Relaxed structures from a DFT study of an O vacancy holding one H in amorphous Ga-Zn oxide (Ga:Zn = 2:1)

They can include metastable forms and reference structures, such as a clean host or a free molecule. Learned potentials proposed many of the starting structures, and made any amorphous part.

A periodic cell (Ga48HO95Zn24, charge -1), relaxed in r2SCAN:
168
Lattice="12.9038 0 0 0 12.9038 0 0 0 12.9038" pbc="T T T"
Zn 10.04 9.018 0
O 6.702 6.222 0.11
O 9.031 0.215 0.227
Ga 5.579 2.648 0.192
O 10.928 2.665 0.203
Zn 2.501 4.673 0.214
Ga 9.123 3.232 0.31
O 9.385 5.062 0.276
Ga 12.162 10.84 0.254
O 5.783 0.662 0.385
O 0.806 3.738 0.604
O 4.307 10.934 0.604
O 3.753 3.049 0.78
H 2.616 8.938 0.842
Ga 4.654 9.107 0.879
O 1.798 0.769 1.116
O 11.556 12.477 1.098
O 11.892 6.104 1.243
O 6.61 8.96 1.174
O 9.212 10.376 1.236
O 11.721 9.348 1.269
Ga 1.659 7.835 1.386
Ga 9.757 12.065 1.565
Ga 5.212 12.179 1.582
O 2.018 6.046 1.742
Ga 7.057 7.207 1.683
O 8.898 7.308 1.657
Ga 10.14 6.006 1.827
Zn 12.897 0.716 2.03
O 5.967 3.127 1.992
O 8.951 2.604 2.062
Zn 0.334 4.911 2.07
Ga 7.695 10.034 2.111
O 6.844 11.71 2.366
Ga 4.18 3.349 2.551
Zn 10.676 2.987 2.694
Ga 2.574 0.573 2.787
O 0.922 8.495 2.98
Ga 12.088 9.116 3.019
O 4.088 12.466 3.031
O 12.312 2.28 3.076
Ga 7.465 2.979 3.055
Ga 4.594 8.194 3.117
O 10.313 4.851 3.232
O 6.063 7.007 3.192
O 9.413 12.356 3.333
O 3.143 2.197 3.55
O 1.013 12.814 3.488
O 4.118 4.787 3.597
Zn 2.442 5.759 3.8
O 10.987 7.793 3.75
O 8.087 9.407 3.834
Ga 7.659 12.624 3.81
O 7.133 1.438 4.031
O 7.583 4.538 3.966
O 0.646 4.744 3.974
O 5.099 9.768 4.066
O 11.934 10.655 4.076
O 3.254 7.524 4.236
Zn 5.816 5.392 4.318
Ga 0.193 3.031 4.577
Ga 9.431 8.29 4.62
Zn 3.805 11.168 4.587
Zn 12.209 6.39 4.745
Ga 9.257 5.112 4.8
Ga 1.813 8.68 4.798
O 1.914 10.564 4.762
Zn 10.229 11.208 4.779
Ga 0.43 11.684 4.799
Ga 6.658 9.903 4.988
O 8.527 6.801 5.097
O 7.159 11.652 5.306
O 0.807 7.26 5.416
O 1.326 1.848 5.479
Ga 3.061 2.379 5.457
Zn 6.167 1.782 5.639
O 10.908 5.546 5.806
O 4.317 1.185 5.944
O 9.802 9.528 5.959
O 12.097 2.884 6.127
O 5.245 6.16 6.114
O 9.59 12.4 6.124
O 6.208 3.569 6.239
O 9.184 3.696 6.152
O 3.038 4.02 6.251
Zn 7.035 6.904 6.305
O 12.546 12.58 6.26
Zn 3.671 7.172 6.398
O 6.628 8.796 6.436
O 4.397 11.307 6.51
O 2.737 8.831 6.561
Ga 10.907 4.046 6.863
Ga 0.248 1.371 6.988
Ga 7.951 12.285 7.036
Zn 4.822 4.501 7.127
O 6.665 0.692 7.193
Ga 7.695 3.88 7.209
Ga 4.912 0.016 7.272
O 12.559 9.054 7.277
Zn 0.779 7.46 7.398
Ga 10.831 12.644 7.438
Ga 10.802 9.43 7.476
Ga 3.327 10.204 7.57
O 7.577 5.671 7.726
O 2.411 6.456 7.704
Ga 2.329 4.681 7.864
O 11.547 1.291 8.107
Ga 6.313 9.37 8.119
O 7.03 11.063 8.203
O 1.475 1.243 8.373
O 11.202 11.085 8.386
O 2.028 11.17 8.385
O 9.046 0.05 8.533
Zn 0.325 10.426 8.473
O 0.796 4.068 8.6
O 10.876 4.247 8.699
O 7.825 3.085 8.833
O 3.869 4.118 8.808
O 4.591 9.364 8.778
O 4.389 0.121 8.975
O 12.534 6.751 8.955
O 10.171 8.568 9.042
O 7.257 8.184 9.224
Zn 2.476 12.77 9.348
Ga 8.312 1.441 9.434
Ga 7.158 6.279 9.376
Ga 12.396 5.023 9.453
Zn 1.446 2.552 9.737
Zn 9.284 4.067 9.827
Ga 11.335 1.581 9.886
Ga 11.729 8.057 9.955
Ga 7.137 11.534 10.026
O 0.153 9.312 10.113
O 5.623 5.892 10.204
Ga 8.71 8.851 10.2
Zn 10.515 11.332 10.286
O 8.677 10.657 10.41
O 9.676 2.235 10.497
O 8.524 5.679 10.484
O 7.174 0.444 10.609
Zn 4.776 0.924 10.63
Ga 4.073 4.091 10.636
Ga 4.538 9.652 10.667
O 11.385 0.035 10.837
O 12.65 2.484 10.76
O 5.738 10.951 10.96
O 2.832 10.061 11.062
O 2.447 3.251 11.185
O 2.975 0.313 11.311
O 5.189 2.706 11.271
O 12.323 5.093 11.341
O 11.036 7.553 11.582
Ga 1.244 9.32 11.569
Ga 5.244 6.563 11.854
O 8.539 8.152 11.873
O 10.989 10.391 11.87
O 3.859 5.385 12
O 4.779 8.334 12.02
Ga 8.44 6.347 12.199
Ga 12.419 3.478 12.265
Ga 7.463 0.754 12.445
Ga 12.306 6.623 12.43
Zn 2.764 11.63 12.397
Zn 10.813 0.782 12.454
O 7.534 2.622 12.543
O 0.917 7.686 12.505
Zn 2.46 1.831 12.551
O 0.999 10.779 12.723

A periodic cell (Ga48HO95Zn24, charge -1), relaxed in HSE06:
168
Lattice="12.9038 0 0 0 12.9038 0 0 0 12.9038" pbc="T T T"
O 6.696 6.232 0.099
O 9.027 0.217 0.241
Ga 5.579 2.632 0.197
O 10.916 2.669 0.188
Zn 2.503 4.665 0.203
Ga 9.116 3.225 0.319
O 9.365 5.054 0.271
Ga 12.168 10.847 0.259
O 5.791 0.653 0.39
O 0.793 3.748 0.588
O 4.317 10.933 0.6
O 3.758 3.045 0.782
H 2.597 8.962 0.837
Ga 4.667 9.111 0.868
O 1.786 0.786 1.14
O 11.555 12.479 1.101
O 11.872 6.096 1.23
O 6.616 8.966 1.175
O 9.203 10.383 1.238
O 11.719 9.373 1.284
Ga 1.66 7.841 1.388
Ga 9.76 12.063 1.566
Ga 5.213 12.173 1.585
O 2.016 6.051 1.727
Ga 7.052 7.213 1.669
O 8.888 7.291 1.654
Ga 10.123 5.99 1.809
O 5.963 3.105 1.996
Zn 12.892 0.72 2.054
O 8.942 2.608 2.069
Zn 0.333 4.92 2.055
Ga 7.696 10.036 2.118
O 6.838 11.706 2.376
Ga 4.181 3.331 2.552
Zn 10.654 2.987 2.73
Ga 2.572 0.57 2.795
O 0.916 8.49 2.979
Ga 12.091 9.125 3.025
O 4.078 12.455 3.021
O 12.292 2.281 3.099
Ga 7.458 2.972 3.062
Ga 4.593 8.198 3.111
O 10.29 4.854 3.226
O 6.051 7.004 3.165
O 9.407 12.348 3.33
O 1.017 12.819 3.505
O 3.158 2.183 3.559
O 4.114 4.773 3.584
Zn 2.449 5.759 3.765
O 10.988 7.813 3.76
O 8.088 9.402 3.835
Ga 7.659 12.619 3.813
O 7.137 1.431 4.035
O 7.573 4.526 3.976
O 0.644 4.745 3.96
O 5.104 9.759 4.074
O 11.938 10.66 4.082
O 3.248 7.524 4.22
Zn 5.806 5.401 4.299
Ga 0.188 3.044 4.581
Ga 9.432 8.291 4.627
Zn 3.803 11.154 4.588
Zn 12.205 6.409 4.743
Ga 9.248 5.118 4.798
Ga 1.816 8.678 4.798
O 1.908 10.558 4.76
Zn 10.23 11.212 4.782
Ga 0.432 11.683 4.805
Ga 6.662 9.898 4.989
O 8.525 6.803 5.096
O 7.173 11.64 5.305
O 0.798 7.279 5.422
O 1.322 1.87 5.484
Ga 3.059 2.379 5.463
Zn 6.169 1.775 5.646
O 10.907 5.545 5.79
O 4.315 1.192 5.95
O 9.814 9.524 5.962
O 12.1 2.897 6.133
O 5.253 6.156 6.101
O 9.592 12.398 6.132
O 9.186 3.711 6.152
O 6.216 3.552 6.262
O 3.045 4.01 6.271
Zn 7.038 6.907 6.315
O 12.55 12.585 6.261
Zn 3.675 7.168 6.39
O 6.632 8.801 6.441
O 2.762 8.837 6.544
O 4.391 11.316 6.514
Ga 10.906 4.058 6.855
Ga 0.242 1.373 6.984
Ga 7.954 12.28 7.039
Zn 4.827 4.497 7.122
O 6.661 0.672 7.186
Ga 7.702 3.882 7.212
Ga 4.907 0.021 7.27
O 12.559 9.057 7.296
Zn 0.779 7.458 7.399
Ga 10.83 12.647 7.44
Ga 10.808 9.437 7.48
Ga 3.336 10.199 7.568
O 7.573 5.668 7.731
O 2.418 6.459 7.697
Ga 2.343 4.691 7.875
O 11.543 1.29 8.106
Ga 6.325 9.373 8.123
O 7.047 11.058 8.21
O 1.454 1.247 8.378
O 11.204 11.091 8.383
O 2.04 11.154 8.393
O 9.044 0.054 8.529
Zn 0.331 10.421 8.488
O 0.811 4.092 8.615
O 10.882 4.267 8.686
O 7.841 3.074 8.823
O 3.875 4.134 8.82
O 4.603 9.361 8.773
O 4.379 0.15 8.964
O 12.535 6.755 8.956
O 10.18 8.577 9.044
O 7.278 8.188 9.215
Zn 2.472 12.776 9.326
Ga 8.321 1.438 9.44
Ga 7.169 6.288 9.377
Ga 12.397 5.032 9.451
Zn 1.425 2.565 9.738
Zn 9.289 4.067 9.81
Ga 11.334 1.578 9.883
Ga 11.736 8.062 9.949
Ga 7.15 11.528 10.03
O 0.158 9.309 10.124
O 5.632 5.925 10.194
Ga 8.721 8.849 10.2
Zn 10.521 11.332 10.289
O 8.683 10.651 10.415
O 9.68 2.236 10.486
O 8.521 5.672 10.483
O 7.196 0.433 10.616
Zn 4.756 0.919 10.635
Ga 4.064 4.07 10.641
Ga 4.541 9.639 10.659
O 11.379 0.043 10.838
O 12.634 2.493 10.759
O 5.739 10.939 10.935
O 2.837 10.034 11.066
O 2.45 3.233 11.189
O 2.968 0.303 11.314
O 5.188 2.697 11.279
O 12.317 5.099 11.336
O 11.053 7.565 11.575
Ga 1.246 9.309 11.576
Ga 5.239 6.561 11.843
O 8.556 8.14 11.866
O 10.995 10.404 11.879
O 3.865 5.376 11.986
O 4.782 8.331 12.017
Ga 8.429 6.341 12.193
Ga 12.402 3.486 12.259
Ga 7.465 0.751 12.448
Ga 12.303 6.624 12.427
Zn 2.77 11.606 12.381
Zn 10.804 0.779 12.458
O 0.912 7.684 12.513
Zn 2.457 1.816 12.558
O 7.531 2.612 12.554
O 0.998 10.773 12.715
Zn 10.043 9.032 12.901

A periodic cell (Ga48HO95Zn24, charge +1), relaxed in r2SCAN:
168
Lattice="12.9038 0 0 0 12.9038 0 0 0 12.9038" pbc="T T T"
Zn 2.466 4.641 0.129
Ga 5.561 2.666 0.153
O 10.917 2.693 0.206
Ga 9.105 3.276 0.201
O 9.349 5.108 0.178
Ga 12.253 10.826 0.249
O 9.041 0.187 0.253
O 5.793 0.669 0.495
O 4.333 10.915 0.481
O 3.716 3.079 0.74
O 0.743 3.837 0.668
Ga 4.427 9.071 0.781
O 1.847 0.581 1.004
O 9.061 10.302 1.099
O 11.566 12.435 1.072
O 11.82 6.217 1.252
O 2 6.252 1.343
O 11.689 9.424 1.317
O 6.235 8.796 1.44
Ga 9.759 11.932 1.509
Ga 5.224 12.099 1.55
Ga 6.824 7.01 1.688
O 8.671 7.216 1.657
Ga 10.046 6.013 1.772
O 5.944 3.301 1.907
Zn 12.897 0.669 2.03
O 8.928 2.642 1.956
Zn 0.448 5.201 2.047
Ga 7.605 9.851 2.037
Ga 2.554 7.836 2.125
O 6.813 11.565 2.35
Zn 10.702 3.012 2.512
Ga 4.159 3.305 2.506
Ga 2.601 0.414 2.705
Ga 7.451 2.993 2.924
O 12.262 2.211 3.044
Ga 12.207 9.13 3.014
O 4.067 12.235 2.993
O 5.833 6.53 3.122
O 1.07 8.589 3.113
O 10.217 4.827 3.157
O 9.418 12.291 3.275
O 3.241 1.987 3.394
O 1.039 12.716 3.425
Ga 7.653 12.615 3.679
O 7.021 1.412 3.825
O 11.119 7.793 3.769
O 8.147 9.354 3.769
O 0.574 4.804 3.94
O 3.116 7.381 3.94
O 3.987 4.305 4.028
O 7.522 4.334 4.146
O 11.964 10.647 4.117
Ga 4.918 7.692 4.203
O 5.178 9.523 4.184
Ga 0.116 3.062 4.483
Zn 3.82 10.988 4.496
Ga 9.52 8.268 4.572
Zn 5.726 4.979 4.689
Ga 9.245 5.047 4.777
Zn 2.274 5.619 4.778
Zn 12.223 6.384 4.765
Zn 10.21 11.213 4.757
Ga 0.48 11.654 4.787
O 8.555 6.775 4.936
Ga 1.841 8.623 4.934
Ga 6.809 9.953 4.959
O 1.942 10.525 4.958
Ga 3.095 2.765 5.175
O 7.263 11.692 5.23
O 1.399 2.031 5.348
Zn 6.232 2.012 5.44
O 0.962 7.069 5.56
O 10.892 5.499 5.764
O 5.242 6.677 5.773
O 9.877 9.512 5.92
O 4.293 1.653 6.075
O 12.085 2.904 6.088
O 9.114 3.717 6.24
O 2.71 4.337 6.212
Zn 7.179 6.997 6.235
O 9.684 12.421 6.198
O 12.69 12.68 6.213
O 5.981 3.667 6.436
O 3.07 8.76 6.423
O 6.847 8.879 6.421
O 4.415 11.416 6.38
O 6.673 0.804 6.897
Ga 0.339 1.534 6.894
Ga 10.871 4.031 6.872
Ga 7.995 12.415 6.98
Ga 4.952 0.105 7.054
Zn 3.938 7.164 7.11
Ga 7.588 3.997 7.236
O 12.685 9.082 7.2
Ga 11.113 12.639 7.298
Ga 10.904 9.455 7.431
Ga 3.396 10.244 7.435
Zn 0.776 7.413 7.542
O 7.587 5.803 7.659
Zn 4.709 2.714 7.779
Ga 2.403 4.787 7.967
O 11.54 1.324 8.078
O 2.486 6.593 8.124
Ga 6.399 9.468 8.066
O 6.988 11.187 8.051
O 1.499 1.361 8.307
O 11.314 11.122 8.34
O 2.161 11.255 8.291
Zn 0.449 10.475 8.419
O 0.82 4.185 8.637
O 8.685 0.094 8.704
O 4.468 0.784 8.695
O 10.858 4.257 8.703
O 4.642 9.367 8.654
O 7.648 3.222 8.885
O 3.763 3.905 8.889
O 12.46 6.772 8.957
O 10.235 8.662 9.022
Zn 2.594 0.026 9.189
O 7.318 8.317 9.191
Ga 7.133 6.424 9.303
Ga 12.364 5.039 9.492
Ga 8.174 1.618 9.553
Zn 1.338 2.601 9.726
Ga 11.234 1.673 9.841
Zn 9.233 4.202 9.791
Ga 7.335 11.754 9.822
O 5.494 6.181 9.929
Ga 11.76 8.132 9.958
O 0.224 9.357 10.029
Ga 8.759 8.919 10.183
Zn 10.569 11.383 10.251
O 8.44 5.787 10.447
O 8.714 10.723 10.384
O 9.604 2.38 10.498
Zn 4.955 0.544 10.639
Ga 4.608 9.796 10.558
O 5.663 11.29 10.567
O 7.097 0.55 10.723
O 12.546 2.593 10.714
Ga 3.948 3.888 10.715
O 11.302 0.138 10.803
O 2.886 10.146 10.951
O 3.054 0.259 11.166
O 5.097 2.554 11.271
O 2.294 3.195 11.276
O 12.271 5.145 11.369
Ga 1.347 9.339 11.446
Ga 5.151 6.617 11.647
O 11.126 7.691 11.61
O 11.078 10.455 11.839
O 3.85 5.348 11.87
O 8.565 8.214 11.856
O 4.798 8.431 11.889
Ga 8.343 6.42 12.188
O 1.062 7.584 12.171
Ga 12.418 3.52 12.285
Zn 2.732 11.672 12.367
Ga 7.463 0.762 12.548
Zn 10.817 0.787 12.485
Zn 2.517 1.722 12.51
O 7.496 2.635 12.518
Ga 12.31 6.661 12.454
Zn 10.099 9.071 12.834
O 1.1 10.628 12.772
O 6.574 6.251 12.877
H 1.661 7.175 12.855

A periodic cell (Ga48HO95Zn24, charge +1), relaxed in HSE06:
168
Lattice="12.9038 0 0 0 12.9038 0 0 0 12.9038" pbc="T T T"
Zn 2.469 4.639 0.124
Ga 5.558 2.65 0.161
O 10.902 2.698 0.197
Ga 9.095 3.274 0.21
O 9.333 5.102 0.172
O 9.033 0.187 0.263
Ga 12.257 10.832 0.252
O 5.797 0.659 0.5
O 4.341 10.91 0.483
O 0.728 3.857 0.646
O 3.72 3.08 0.749
Ga 4.439 9.069 0.773
O 1.83 0.606 1.029
O 9.057 10.308 1.104
O 11.565 12.437 1.071
O 11.804 6.211 1.237
O 1.998 6.266 1.332
O 11.692 9.45 1.332
O 6.243 8.801 1.44
Ga 9.762 11.932 1.508
Ga 5.224 12.093 1.553
Ga 6.823 7.016 1.68
O 8.666 7.203 1.65
Ga 10.033 6.001 1.756
O 5.942 3.276 1.915
Zn 12.896 0.674 2.046
O 8.921 2.649 1.961
Zn 0.449 5.21 2.035
Ga 7.607 9.857 2.042
Ga 2.558 7.839 2.126
O 6.81 11.565 2.358
Zn 10.691 3.013 2.524
Ga 4.163 3.285 2.513
Ga 2.597 0.414 2.711
Ga 7.449 2.989 2.933
Ga 12.217 9.143 3.02
O 4.057 12.229 2.982
O 12.252 2.218 3.057
O 10.2 4.831 3.149
O 5.831 6.54 3.11
O 1.077 8.595 3.112
O 9.414 12.286 3.271
O 3.253 1.974 3.406
O 1.041 12.725 3.442
Ga 7.656 12.612 3.683
O 7.036 1.408 3.835
O 11.129 7.813 3.779
O 8.151 9.352 3.769
O 0.569 4.806 3.933
O 3.117 7.385 3.938
O 3.987 4.29 4.026
O 7.517 4.333 4.147
O 11.972 10.654 4.125
Ga 4.918 7.691 4.196
O 5.186 9.518 4.192
Ga 0.111 3.07 4.487
Zn 3.823 10.985 4.495
Ga 9.527 8.272 4.575
Zn 5.718 4.984 4.683
Ga 9.242 5.053 4.771
Zn 2.257 5.619 4.788
Zn 12.22 6.396 4.765
Zn 10.213 11.221 4.76
Ga 0.486 11.655 4.792
O 8.568 6.781 4.942
Ga 1.848 8.624 4.929
Ga 6.816 9.948 4.958
O 1.941 10.522 4.953
Ga 3.098 2.771 5.177
O 7.276 11.682 5.227
Zn 6.236 2.002 5.448
O 1.398 2.054 5.355
O 0.962 7.079 5.558
O 10.894 5.488 5.748
O 5.25 6.684 5.765
O 9.889 9.511 5.921
O 4.292 1.661 6.08
O 12.086 2.905 6.093
O 9.111 3.729 6.236
O 2.717 4.342 6.217
Zn 7.187 7.002 6.237
O 9.685 12.421 6.21
O 12.695 12.684 6.215
O 5.99 3.661 6.438
O 3.072 8.771 6.422
O 6.849 8.882 6.422
O 4.403 11.429 6.383
O 6.664 0.784 6.892
Ga 0.339 1.536 6.892
Ga 10.867 4.032 6.861
Ga 7.993 12.41 6.983
Ga 4.941 0.114 7.052
Zn 3.952 7.189 7.116
Ga 7.589 4.002 7.234
O 12.684 9.084 7.212
Ga 11.119 12.642 7.296
Ga 10.909 9.462 7.432
Ga 3.402 10.249 7.436
Zn 0.783 7.416 7.543
O 7.578 5.802 7.66
Zn 4.716 2.723 7.778
Ga 2.415 4.792 7.971
O 11.535 1.322 8.08
O 2.495 6.593 8.112
Ga 6.412 9.468 8.067
O 7.003 11.177 8.053
O 1.479 1.364 8.315
O 11.319 11.128 8.335
O 2.169 11.243 8.304
Zn 0.452 10.469 8.431
O 0.832 4.207 8.649
O 4.654 9.367 8.646
O 8.665 0.093 8.707
O 4.462 0.784 8.692
O 10.859 4.274 8.687
O 7.654 3.211 8.872
O 3.764 3.903 8.897
O 12.456 6.777 8.951
O 10.242 8.674 9.022
Zn 2.588 0.032 9.179
O 7.335 8.317 9.181
Ga 7.138 6.429 9.302
Ga 12.359 5.049 9.48
Ga 8.17 1.615 9.557
Zn 1.319 2.617 9.728
Ga 11.23 1.667 9.84
Zn 9.234 4.199 9.774
Ga 7.34 11.751 9.821
O 5.496 6.216 9.918
Ga 11.762 8.135 9.951
O 0.229 9.347 10.036
Ga 8.765 8.921 10.181
Zn 10.572 11.381 10.254
O 8.427 5.776 10.445
O 8.714 10.72 10.383
O 9.603 2.378 10.48
Zn 4.951 0.539 10.633
Ga 4.616 9.781 10.552
O 5.668 11.275 10.554
O 7.1 0.542 10.728
O 12.533 2.591 10.717
Ga 3.943 3.867 10.722
O 11.29 0.142 10.806
O 2.894 10.103 10.959
O 3.052 0.245 11.169
O 5.095 2.544 11.283
O 2.297 3.18 11.28
O 12.252 5.146 11.355
Ga 1.346 9.318 11.453
Ga 5.15 6.612 11.638
O 11.134 7.699 11.602
O 8.58 8.203 11.845
O 11.085 10.46 11.844
O 3.865 5.334 11.861
O 4.813 8.426 11.887
Ga 8.335 6.418 12.18
O 1.052 7.573 12.186
Ga 12.399 3.527 12.277
Zn 2.746 11.638 12.342
Ga 12.298 6.654 12.444
Ga 7.461 0.757 12.549
Zn 10.805 0.785 12.489
Zn 2.517 1.706 12.514
O 7.493 2.626 12.528
Zn 10.1 9.083 12.832
O 1.097 10.622 12.757
O 6.572 6.262 12.87
H 1.636 7.166 12.883

A periodic cell (Ga48HO95Zn24, charge +1), relaxed in r2SCAN:
168
Lattice="12.9038 0 0 0 12.9038 0 0 0 12.9038" pbc="T T T"
Zn 10.272 9.042 0.001
Zn 2.298 4.83 0.076
O 8.988 0.179 0.25
O 10.819 2.651 0.192
O 9.325 5.124 0.228
Ga 12.37 10.851 0.197
Ga 5.471 2.798 0.265
Ga 9.059 3.304 0.27
O 1.404 6.729 0.423
O 4.522 11.157 0.407
O 5.806 0.855 0.609
O 0.726 3.526 0.57
O 3.648 3.121 0.714
O 1.846 0.591 0.963
O 11.605 12.47 1.032
O 6.579 9.074 1.081
O 9.271 10.337 1.218
O 11.868 9.432 1.285
O 11.841 5.879 1.412
Ga 6.948 7.216 1.507
Ga 9.834 12.025 1.539
Ga 5.253 12.29 1.643
O 8.788 7.304 1.657
Ga 10.053 5.997 1.864
Zn 12.88 0.724 1.974
O 8.781 2.666 2.011
O 5.776 3.554 1.96
Ga 7.765 10.017 2.113
Zn 0.327 4.494 2.158
O 2.397 5.168 2.224
Ga 1.919 7.006 2.175
O 6.861 11.678 2.377
Ga 3.779 3.749 2.464
Ga 2.547 0.564 2.692
Zn 10.523 2.952 2.672
O 5.859 6.731 2.818
Ga 7.268 3.115 2.928
O 12.197 2.262 3.026
Ga 12.073 9.063 3.017
O 4.03 12.405 3.005
O 10.072 4.779 3.244
O 0.742 8.11 3.163
O 2.95 2.235 3.32
O 9.447 12.376 3.313
O 0.997 12.77 3.398
O 3.107 7.65 3.525
O 10.979 7.73 3.741
Ga 7.686 12.722 3.726
O 6.941 1.473 3.812
O 8.143 9.419 3.824
Ga 4.888 7.762 3.914
O 5.193 9.596 4.043
O 0.395 4.655 4.079
O 11.896 10.604 4.086
O 3.973 4.314 4.232
O 7.426 4.348 4.264
Zn 3.758 10.972 4.333
Ga 0.014 2.914 4.611
Ga 9.457 8.252 4.628
Zn 12.235 6.352 4.73
O 1.877 10.424 4.664
Ga 0.442 11.621 4.696
Zn 2.194 5.356 4.798
Ga 1.846 8.519 4.751
Zn 10.15 11.168 4.784
Zn 5.668 4.922 4.856
Ga 9.18 5.067 4.864
Ga 6.731 10.025 4.949
O 8.474 6.781 4.962
Ga 3.018 2.682 5.18
O 7.257 11.74 5.246
O 1.327 1.894 5.43
Zn 6.185 2.02 5.448
O 5.18 6.755 5.533
O 1.103 6.912 5.516
O 10.874 5.561 5.811
O 4.253 1.594 6.038
O 9.887 9.455 5.982
O 12.004 2.835 6.199
Zn 7.054 7.028 6.189
O 3.072 8.752 6.231
O 4.446 11.415 6.222
O 9.622 12.386 6.224
O 12.676 12.581 6.187
O 9.099 3.761 6.322
O 2.607 4.16 6.313
O 6.827 8.928 6.395
O 5.918 3.629 6.515
O 6.642 0.817 6.914
Ga 10.881 4.097 6.92
Zn 3.885 7.123 6.885
Ga 4.929 0.076 7.018
Ga 0.324 1.432 6.994
Ga 7.942 12.42 7.034
O 12.742 8.994 7.091
Ga 3.405 10.238 7.22
Ga 7.537 3.987 7.275
Ga 11.099 12.541 7.255
Zn 0.833 7.363 7.504
Ga 10.971 9.32 7.454
O 7.439 5.81 7.606
Zn 4.599 2.687 7.759
Ga 2.397 4.777 8.017
O 2.181 11.28 8.04
O 11.542 1.191 8.083
O 2.568 6.586 8.06
Ga 6.483 9.456 8.073
Zn 0.487 10.475 8.239
O 6.864 11.232 8.163
O 11.332 11.032 8.277
O 1.469 1.272 8.419
O 4.654 9.378 8.47
O 4.442 0.732 8.677
O 0.811 4.196 8.673
O 10.882 4.355 8.745
O 8.624 0.073 8.758
O 7.616 3.219 8.926
O 3.779 3.919 8.92
O 12.679 6.817 9.092
O 10.429 8.544 9.098
O 7.418 8.291 9.161
Ga 7.12 6.405 9.287
Zn 2.592 12.794 9.262
Ga 8.1 1.598 9.583
Ga 12.405 5.077 9.583
Ga 11.23 1.608 9.819
Zn 1.351 2.601 9.762
Zn 9.255 4.144 9.789
O 5.477 6.195 9.917
Ga 7.431 11.708 9.911
O 0.254 9.625 9.973
Ga 12.01 8.192 10.106
Ga 8.903 8.872 10.133
Zn 10.758 11.298 10.211
Ga 4.495 9.771 10.263
O 8.868 10.677 10.261
O 8.464 5.761 10.383
O 9.591 2.308 10.453
Zn 4.854 1.032 10.594
O 12.487 2.627 10.652
Ga 3.941 4.067 10.748
O 3.004 10.67 10.666
O 11.35 0.1 10.801
O 6.968 0.493 10.763
O 6.068 10.659 10.896
O 3.059 0.516 11.17
O 2.267 3.398 11.245
Ga 1.599 9.565 11.25
O 5.164 2.807 11.315
O 12.289 5.163 11.465
H 2 8.111 11.516
Ga 5.143 6.707 11.616
O 4.766 8.531 11.681
O 11.644 7.802 11.845
O 8.869 8.153 11.806
O 11.104 10.484 11.878
O 3.856 5.477 11.952
Ga 8.441 6.397 12.111
Ga 12.29 3.481 12.253
Zn 10.745 0.765 12.43
Zn 2.782 11.942 12.416
O 7.479 2.707 12.509
Ga 7.422 0.858 12.588
Zn 2.361 1.968 12.591
Ga 5.648 9.883 12.619
O 1.207 10.787 12.625
O 6.655 6.448 12.733
Ga 12.565 6.559 12.747
